Relaxed structures from a DFT study of Ag (Fm-3m); in shear on (111) along [11-2]

They can include metastable forms, forms that only their symmetry keeps from distorting, and reference structures, such as a clean host or a free molecule. Many lattices were held, and may come from another functional.

The crystal (Ag), relaxed in r2SCAN with its shear strain held at 1.4% and its other strains free:
{"group": "C2/m", "cell": {"a": 5.006, "b": 2.912, "c": 2.92, "beta": 125.59}, "sites": [["Ag", "2a", 0, 0, 0]]}

The crystal (Ag), relaxed in r2SCAN with its shear strain held at 3.5% and its other strains free:
{"group": "C2/m", "cell": {"a": 4.975, "b": 2.924, "c": 2.946, "beta": 126.1}, "sites": [["Ag", "2a", 0, 0, 0]]}

The crystal (Ag), relaxed in r2SCAN with its shear strain held at 7% and its other strains free:
{"group": "C2/m", "cell": {"a": 4.93, "b": 2.945, "c": 2.99, "beta": 127.07}, "sites": [["Ag", "2a", 0, 0, 0]]}

The crystal (Ag), relaxed in r2SCAN with its shear strain held at 10.5% and its other strains free:
{"group": "C2/m", "cell": {"a": 4.893, "b": 2.966, "c": 3.037, "beta": 128.09}, "sites": [["Ag", "2a", 0, 0, 0]]}

The crystal (Ag), relaxed in r2SCAN with its shear strain held at 17.5% and its other strains free:
{"group": "C2/m", "cell": {"a": 4.841, "b": 3.001, "c": 3.136, "beta": 130.21}, "sites": [["Ag", "2a", 0, 0, 0]]}

The crystal (Ag), relaxed in r2SCAN with its shear strain held at 21% and its other strains free:
{"group": "C2/m", "cell": {"a": 4.82, "b": 3.017, "c": 3.187, "beta": 131.28}, "sites": [["Ag", "2a", 0, 0, 0]]}

The crystal (Ag), relaxed in r2SCAN with its shear strain held at 12.25% and its other strains free:
{"group": "C2/m", "cell": {"a": 4.878, "b": 2.975, "c": 3.061, "beta": 128.62}, "sites": [["Ag", "2a", 0, 0, 0]]}

The crystal (Ag), relaxed in r2SCAN with its shear strain held at 14% and its other strains free:
{"group": "C2/m", "cell": {"a": 4.865, "b": 2.983, "c": 3.086, "beta": 129.15}, "sites": [["Ag", "2a", 0, 0, 0]]}

The crystal (Ag), relaxed in PBEsol with its shear strain held at 1.4% and its other strains free:
{"group": "C2/m", "cell": {"a": 4.944, "b": 2.875, "c": 2.884, "beta": 125.59}, "sites": [["Ag", "2a", 0, 0, 0]]}

The crystal (Ag), relaxed in PBEsol with its shear strain held at 3.5% and its other strains free:
{"group": "C2/m", "cell": {"a": 4.914, "b": 2.887, "c": 2.91, "beta": 126.1}, "sites": [["Ag", "2a", 0, 0, 0]]}

The crystal (Ag), relaxed in PBEsol with its shear strain held at 7% and its other strains free:
{"group": "C2/m", "cell": {"a": 4.87, "b": 2.907, "c": 2.954, "beta": 127.06}, "sites": [["Ag", "2a", 0, 0, 0]]}

The crystal (Ag), relaxed in PBEsol with its shear strain held at 10.5% and its other strains free:
{"group": "C2/m", "cell": {"a": 4.833, "b": 2.929, "c": 2.999, "beta": 128.09}, "sites": [["Ag", "2a", 0, 0, 0]]}

The crystal (Ag), relaxed in PBEsol with its shear strain held at 17.5% and its other strains free:
{"group": "C2/m", "cell": {"a": 4.78, "b": 2.963, "c": 3.097, "beta": 130.21}, "sites": [["Ag", "2a", 0, 0, 0]]}

The crystal (Ag), relaxed in PBEsol with its shear strain held at 21% and its other strains free:
{"group": "C2/m", "cell": {"a": 4.759, "b": 2.979, "c": 3.147, "beta": 131.27}, "sites": [["Ag", "2a", 0, 0, 0]]}

The crystal (Ag), relaxed in PBEsol with its shear strain held at 12.25% and its other strains free:
{"group": "C2/m", "cell": {"a": 4.817, "b": 2.938, "c": 3.023, "beta": 128.61}, "sites": [["Ag", "2a", 0, 0, 0]]}

The crystal (Ag), relaxed in PBEsol with its shear strain held at 14% and its other strains free:
{"group": "C2/m", "cell": {"a": 4.804, "b": 2.947, "c": 3.048, "beta": 129.14}, "sites": [["Ag", "2a", 0, 0, 0]]}

The crystal (Ag), relaxed in RPBE with its shear strain held at 1.4% and its other strains free:
{"group": "C2/m", "cell": {"a": 5.135, "b": 2.986, "c": 2.995, "beta": 125.59}, "sites": [["Ag", "2a", 0, 0, 0]]}

The crystal (Ag), relaxed in RPBE with its shear strain held at 3.5% and its other strains free:
{"group": "C2/m", "cell": {"a": 5.103, "b": 2.998, "c": 3.022, "beta": 126.09}, "sites": [["Ag", "2a", 0, 0, 0]]}

The crystal (Ag), relaxed in RPBE with its shear strain held at 7% and its other strains free:
{"group": "C2/m", "cell": {"a": 5.057, "b": 3.02, "c": 3.068, "beta": 127.05}, "sites": [["Ag", "2a", 0, 0, 0]]}

The crystal (Ag), relaxed in RPBE with its shear strain held at 10.5% and its other strains free:
{"group": "C2/m", "cell": {"a": 5.021, "b": 3.04, "c": 3.117, "beta": 128.07}, "sites": [["Ag", "2a", 0, 0, 0]]}

The crystal (Ag), relaxed in RPBE with its shear strain held at 17.5% and its other strains free:
{"group": "C2/m", "cell": {"a": 4.969, "b": 3.073, "c": 3.219, "beta": 130.2}, "sites": [["Ag", "2a", 0, 0, 0]]}

The crystal (Ag), relaxed in RPBE with its shear strain held at 21% and its other strains free:
{"group": "C2/m", "cell": {"a": 4.95, "b": 3.088, "c": 3.272, "beta": 131.26}, "sites": [["Ag", "2a", 0, 0, 0]]}

The crystal (Ag), relaxed in RPBE with its shear strain held at 12.25% and its other strains free:
{"group": "C2/m", "cell": {"a": 5.006, "b": 3.048, "c": 3.142, "beta": 128.6}, "sites": [["Ag", "2a", 0, 0, 0]]}

The crystal (Ag), relaxed in RPBE with its shear strain held at 15.75% and its other strains free:
{"group": "C2/m", "cell": {"a": 4.98, "b": 3.066, "c": 3.193, "beta": 129.67}, "sites": [["Ag", "2a", 0, 0, 0]]}

The crystal (Ag), relaxed in RPBE with its shear strain held at 14% and its other strains free:
{"group": "C2/m", "cell": {"a": 4.992, "b": 3.057, "c": 3.167, "beta": 129.14}, "sites": [["Ag", "2a", 0, 0, 0]]}
